Relaxed crystal structures

RuAl2 (Fddd), relaxed in r2SCAN:
{"group": "Fddd", "origin": 2, "cell": {"a": 4.707, "b": 7.979, "c": 8.783}, "sites": [["Ru", "8a", 0.125, 0.125, 0.125], ["Al", "16f", 0.125, 0.454, 0.125]]}

Al5As3S3 (Pmm2), relaxed in r2SCAN:
{"group": "Pmm2", "cell": {"a": 3.878, "b": 11.617, "c": 5.583}, "sites": [["Al", "1a", 0, 0, 0], ["Al", "2g", 0, 0.3462, 0.0311], ["Al", "2h", 0.5, 0.1755, 0.5045], ["As", "1c", 0.5, 0, 0.2621], ["As", "2g", 0, 0.178, 0.7641], ["S", "1b", 0, 0.5, 0.8066], ["S", "2h", 0.5, 0.3367, 0.2687]]}

LiAl3P2Se2 (P-4m2), relaxed in r2SCAN:
{"group": "P-4m2", "cell": {"a": 3.884, "c": 11.515}, "sites": [["Li", "1a", 0, 0, 0], ["Al", "1d", 0, 0, 0.5], ["Al", "2f", 0.5, 0.5, 0.2633], ["P", "2g", 0, 0.5, 0.3813], ["Se", "2g", 0, 0.5, 0.8605]]}
